Relaxed point defects in TbZn2Ga2 (I4/mmm)

Each is one defect in a periodic cell, named by the atoms that it adds and removes. Nearby atoms may have rearranged, and its site needn't be the most stable one. Unless it was free, the lattice is the bulk crystal's, which may come from another functional.

One Tb vacancy (Ga24Tb11Zn24), relaxed in r2SCAN:
59
Lattice="0 0 10.6822 -2.0472 -10.2362 -5.3411 4.0945 -28.6614 0" pbc="T T T"
Ga 0.024 -20.468 -4.14
Zn 2.042 -32.733 -2.663
Zn 2.036 -28.658 -2.693
Zn -0.018 -22.517 -2.664
Zn -0.023 -18.42 -2.663
Zn -0.002 -14.313 -2.677
Zn 2.044 -36.839 -2.648
Ga 2.052 -34.779 -1.201
Ga 2.093 -30.663 -1.201
Ga 2.088 -26.655 -1.203
Ga 2.042 -22.525 -1.208
Tb -0.031 -20.475 0
Tb -0.008 -16.386 0
Tb -0.005 -12.278 0
Tb -0.003 -8.192 0
Tb 0.003 -4.063 0
Ga 2.052 -34.779 1.201
Ga 2.093 -30.663 1.201
Ga 2.088 -26.655 1.203
Ga 2.042 -22.525 1.208
Ga 2.023 -18.43 1.201
Ga 2.047 -14.331 1.21
Zn 2.044 -36.839 2.648
Zn 0.011 -10.239 2.648
Zn 2.042 -32.733 2.663
Zn 2.036 -28.658 2.693
Zn 2.05 -24.585 2.664
Zn -0.018 -22.517 2.664
Zn 2.07 -20.477 2.678
Zn -0.023 -18.42 2.663
Zn 2.065 -16.38 2.677
Zn -0.002 -14.313 2.677
Zn 0.005 -6.164 2.678
Zn 0.003 -2.058 2.693
Ga 0.024 -20.468 4.14
Ga 0.005 -16.373 4.133
Ga -0.041 -12.242 4.138
Ga -0.046 -8.235 4.14
Ga -0.005 -4.119 4.14
Ga 0 0 4.136
Tb 2.044 -34.834 5.341
Tb 2.05 -30.706 5.341
Tb 2.053 -26.62 5.341
Tb 2.055 -22.512 5.341
Tb 2.078 -18.422 5.341
Tb 2.047 -14.331 5.341
Ga 0.005 -16.373 6.549
Ga -0.041 -12.242 6.544
Ga -0.046 -8.235 6.542
Ga -0.005 -4.119 6.542
Ga 0 0 6.546
Zn 2.05 -24.585 8.018
Zn 2.07 -20.477 8.004
Zn 2.065 -16.38 8.005
Zn 0.011 -10.239 8.034
Zn 0.005 -6.164 8.004
Zn 0.003 -2.058 7.989
Ga 2.023 -18.43 9.481
Ga 2.047 -14.331 9.473

One Zn vacancy (Ga24Tb12Zn23), relaxed in r2SCAN:
59
Lattice="0 0 10.6822 -2.0472 -10.2362 -5.3411 4.0945 -28.6614 0" pbc="T T T"
Ga 0.004 -20.475 -4.128
Zn 2.053 -28.656 -2.671
Zn 0 -22.52 -2.671
Zn -0.023 -18.435 -2.651
Zn -0.011 -14.342 -2.671
Zn 2.045 -32.84 -2.632
Ga 2.045 -38.629 -1.332
Ga 2.049 -35.071 -1.332
Ga 2.059 -30.749 -1.221
Ga 2.045 -22.515 -1.213
Ga 2.059 -26.624 -1.137
Tb 0.021 -24.575 0.007
Tb -0.021 -20.464 0.007
Tb -0.025 -16.377 0.004
Tb -0.008 -12.263 -0.007
Tb 0.04 -8.187 0.02
Tb 0.001 -4.12 -0.004
Ga 2.057 -34.815 1.137
Ga 2.062 -30.729 1.2
Ga 2.052 -22.498 1.205
Ga 2.007 -18.413 1.221
Ga 2.043 -14.328 1.213
Ga 2.316 -26.616 1.332
Zn -0.084 -18.427 2.632
Zn 2.047 -36.85 2.671
Zn 2.038 -32.779 2.651
Zn 2.023 -28.685 2.671
Zn 2.029 -24.549 2.671
Zn 0 -22.52 2.671
Zn 2.058 -20.461 2.671
Zn 2.07 -16.368 2.69
Zn -0.015 -14.346 2.671
Zn -0.029 -10.207 2.671
Zn -0.005 -6.147 2.671
Zn 0.002 -1.963 2.709
Ga 0.022 -20.467 4.136
Ga 0.02 -16.393 4.141
Ga 0.002 -12.288 4.128
Ga -0.012 -4.054 4.12
Ga -0.012 -8.179 4.204
Tb 2.049 -34.763 5.321
Tb 2.046 -30.683 5.337
Tb 2.056 -22.54 5.334
Tb 2.072 -18.426 5.345
Tb 2.007 -26.616 5.361
Ga 4.085 -28.65 6.478
Ga -0.005 -12.305 6.546
Ga -0.015 -4.074 6.541
Ga 0.04 -16.39 6.563
Ga -0.268 -8.187 6.673
Zn 2.076 -24.596 8.012
Zn 2.062 -20.457 8.012
Zn 2.132 -16.376 7.973
Zn 0.018 -10.254 8.012
Zn 0.024 -6.118 8.012
Zn 0.009 -2.025 7.992
Ga 2.027 -18.41 9.482
Ga 2.025 -14.336 9.477
Tb -0.002 -0.04 10.662

One Ga vacancy (Ga23Tb12Zn24), relaxed in r2SCAN:
59
Lattice="0 0 10.6822 -2.0472 -10.2362 -5.3411 4.0945 -28.6614 0" pbc="T T T"
Ga -0.012 -20.474 -4.135
Zn 2.144 -28.671 -2.752
Zn 2.055 -32.792 -2.653
Zn -0.013 -22.512 -2.66
Zn 0.036 -18.433 -2.653
Zn 0.006 -14.334 -2.688
Zn 2.052 -37.038 -2.542
Ga 2.043 -34.889 -1.223
Ga 2.052 -30.704 -1.223
Ga 2.08 -26.647 -1.21
Ga 2.05 -22.517 -1.213
Tb 0.011 -20.462 -0.012
Tb -0.007 -16.385 0.004
Tb 0.018 -12.301 0.022
Tb 0.022 -8.167 0.014
Tb -0.01 -4.105 -0.012
Tb 0 0 0.014
Ga 2.045 -34.815 1.207
Ga 2.083 -30.672 1.233
Ga 2.084 -26.651 1.241
Ga 2.056 -22.511 1.206
Ga 2.059 -18.423 1.207
Ga 2.047 -14.331 1.222
Zn 2.057 -36.947 2.589
Zn 2.047 -32.758 2.647
Zn 0.002 -18.425 2.647
Zn -0.097 -10.227 2.589
Zn 2.041 -24.563 2.653
Zn 0.004 -22.526 2.653
Zn 2.011 -20.465 2.688
Zn 2.06 -16.386 2.681
Zn -0.008 -14.317 2.681
Zn -0.008 -6.106 2.688
Zn 2.235 -28.666 2.8
Zn -0.005 -1.859 2.8
Ga -0.086 -20.476 4.118
Ga -0.003 -16.381 4.128
Ga -0.033 -12.25 4.132
Ga -0.005 -8.194 4.118
Ga 0.004 -4.008 4.118
Tb 2.057 -34.792 5.33
Tb 2.055 -22.512 5.345
Tb 2.036 -18.435 5.33
Tb 2.025 -30.731 5.355
Tb 2.029 -26.596 5.363
Tb 2.047 -14.331 5.356
Ga 0 0 6.134
Ga -0.009 -16.387 6.547
Ga 0.002 -4.082 6.548
Ga -0.036 -12.247 6.582
Ga -0.036 -8.225 6.575
Zn -0.009 -1.95 7.93
Zn 2.055 -24.58 8.023
Zn 2.045 -20.473 7.988
Zn 2.044 -16.371 7.994
Zn 0 -6.139 7.988
Zn -0.188 -10.232 8.141
Ga 2.133 -18.421 9.459
Ga 2.047 -14.331 9.478
